Relaxed structures from a DFT study of Fe on Ga's site next to interstitial H in GaN (P63mc)

They can include metastable forms, forms that only their symmetry keeps from distorting, and reference structures, such as a clean host or a free molecule. Many lattices were held, and may come from another functional. Learned potentials proposed many of the starting structures, and made any amorphous part.

A supercell with the defect (1 Fe, 77 Ga, 1 H and 78 N atoms, charge +1, net moment 5 μB), relaxed in HSE06:
157
Lattice="11.1438 -2.7574 5.1846 -1.592 -8.2721 10.3692 6.3679 -5.5148 -10.3692" pbc="T T T"
N 7.958 -6.429 -8.419
Ga 6.365 -7.347 -7.78
N 9.549 -7.353 -5.827
N 12.729 -7.352 -5.827
N 6.368 -7.343 -5.829
N 4.769 -4.601 -5.797
Ga 6.386 -9.179 -5.209
Ga 4.774 -6.44 -5.174
Ga 7.963 -6.438 -5.175
Ga 11.139 -6.433 -5.187
N 6.395 -9.169 -3.256
N 9.556 -9.189 -3.234
N 12.737 -9.19 -3.235
N 15.917 -9.186 -3.237
N 4.776 -6.441 -3.223
N 7.966 -6.431 -3.226
N 11.143 -6.434 -3.235
N 3.183 -3.686 -3.225
N 6.367 -3.679 -3.226
Ga 4.776 -9.984 -2.674
Ga 7.971 -10.104 -2.597
Ga 11.147 -10.108 -2.596
Ga 14.323 -10.111 -2.599
Ga 9.555 -7.353 -2.591
Ga 12.729 -7.354 -2.596
Ga 6.378 -7.335 -2.587
Ga 4.777 -4.6 -2.59
Ga 7.961 -4.593 -2.594
Ga 15.873 -7.379 -2.547
Fe 4.776 -11.949 -0.891
N 6.42 -12.898 -0.69
N 4.776 -10.051 -0.69
N 7.957 -10.113 -0.644
N 11.143 -10.108 -0.641
N 14.327 -10.103 -0.646
N 6.371 -7.353 -0.637
N 9.551 -7.355 -0.639
N 12.736 -7.351 -0.642
N 3.177 -7.349 -0.636
N 4.776 -4.6 -0.638
N 7.955 -4.598 -0.642
N 11.145 -4.604 -0.646
N 3.183 -1.844 -0.638
Ga 7.969 -11.943 0.001
Ga 11.143 -11.942 -0.001
Ga 14.312 -11.936 -0.022
Ga 6.377 -9.187 0.002
Ga 9.553 -9.191 -0.001
Ga 12.733 -9.188 -0.003
Ga 4.776 -6.436 -0.001
Ga 7.961 -6.435 -0.001
Ga 11.143 -6.441 -0.001
Ga 14.322 -6.436 0.01
Ga 3.185 -3.683 -0.002
Ga 6.365 -3.679 -0.002
Ga 9.55 -3.697 -0.022
Ga 1.591 -0.93 -0.001
H 4.777 -11.946 1.152
N 14.3 -11.926 1.931
N 3.189 -9.194 1.95
N 9.544 -3.712 1.931
N 9.54 -14.702 1.951
N 7.956 -11.95 1.953
N 11.14 -11.945 1.954
N 6.364 -9.196 1.953
N 9.546 -9.195 1.953
N 12.727 -9.186 1.952
N 1.588 -6.435 1.96
N 4.777 -6.437 1.953
N 7.958 -6.444 1.952
N 11.14 -6.439 1.953
N 3.184 -3.678 1.95
N 6.367 -3.678 1.953
N 4.775 -11.949 2.164
Ga 6.413 -12.893 2.64
Ga 9.553 -12.867 2.594
Ga 12.724 -12.862 2.59
Ga 4.776 -10.059 2.642
Ga 7.958 -10.111 2.599
Ga 11.138 -10.108 2.594
Ga 14.313 -10.089 2.597
Ga 6.368 -7.354 2.593
Ga 9.549 -7.359 2.594
Ga 12.73 -7.354 2.597
Ga 3.184 -7.35 2.586
Ga 1.594 -4.592 2.583
Ga 4.774 -4.599 2.589
Ga 7.944 -4.617 2.592
Ga 11.142 -4.609 2.589
Ga 3.181 -1.844 2.59
Ga 6.341 -1.842 2.591
N 14.275 -15.654 4.493
N 9.552 -12.865 4.549
N 12.737 -12.869 4.543
N 1.6 -10.116 4.541
N 11.141 -10.11 4.549
N 3.19 -7.357 4.538
N 6.371 -7.357 4.548
N 9.552 -7.355 4.549
N 1.599 -4.591 4.535
N 4.777 -4.597 4.542
N 7.958 -4.603 4.545
N 11.142 -4.593 4.542
N 6.378 -12.87 4.575
N 4.778 -10.102 4.577
N 7.96 -10.11 4.552
N 12.732 -7.352 4.551
Ga 12.723 -14.702 5.182
Ga 4.776 -11.949 5.196
Ga 7.968 -11.943 5.201
Ga 11.143 -11.945 5.186
Ga 14.319 -11.943 5.184
Ga 3.181 -9.187 5.195
Ga 6.375 -9.189 5.202
Ga 9.552 -9.191 5.19
Ga 12.729 -9.189 5.188
Ga 1.611 -6.425 5.16
Ga 4.78 -6.434 5.179
Ga 7.961 -6.439 5.186
Ga 11.141 -6.436 5.186
Ga 3.191 -3.674 5.18
Ga 6.367 -3.677 5.18
Ga 9.549 -3.687 5.181
N 12.737 -14.71 7.133
N 11.149 -11.948 7.144
N 3.181 -9.19 7.145
N 1.626 -6.422 7.113
N 4.784 -6.431 7.132
N 7.966 -6.436 7.144
N 11.141 -6.43 7.144
N 7.964 -11.942 7.154
N 6.373 -9.193 7.154
N 9.554 -9.191 7.151
Ga 0.11 -7.417 7.694
Ga 9.555 -12.872 7.771
Ga 12.74 -12.871 7.774
Ga 1.603 -10.13 7.782
Ga 4.775 -10.114 7.775
Ga 7.965 -10.107 7.79
Ga 11.143 -10.111 7.783
Ga 3.208 -7.353 7.778
Ga 9.554 -7.354 7.783
Ga 6.37 -7.35 7.771
N 4.768 -10.113 9.726
N 3.188 -7.351 9.73
N 6.363 -7.348 9.723
N 7.964 -10.107 9.763
N 11.141 -10.109 9.758
N 9.553 -7.356 9.758
Ga 11.147 -11.97 10.346
Ga 6.348 -9.183 10.346
Ga 3.179 -9.191 10.366
Ga 9.554 -9.191 10.377
N 11.15 -11.985 12.299
N 6.332 -9.179 12.299
N 9.552 -9.191 12.453
Ga 7.848 -10.174 12.878
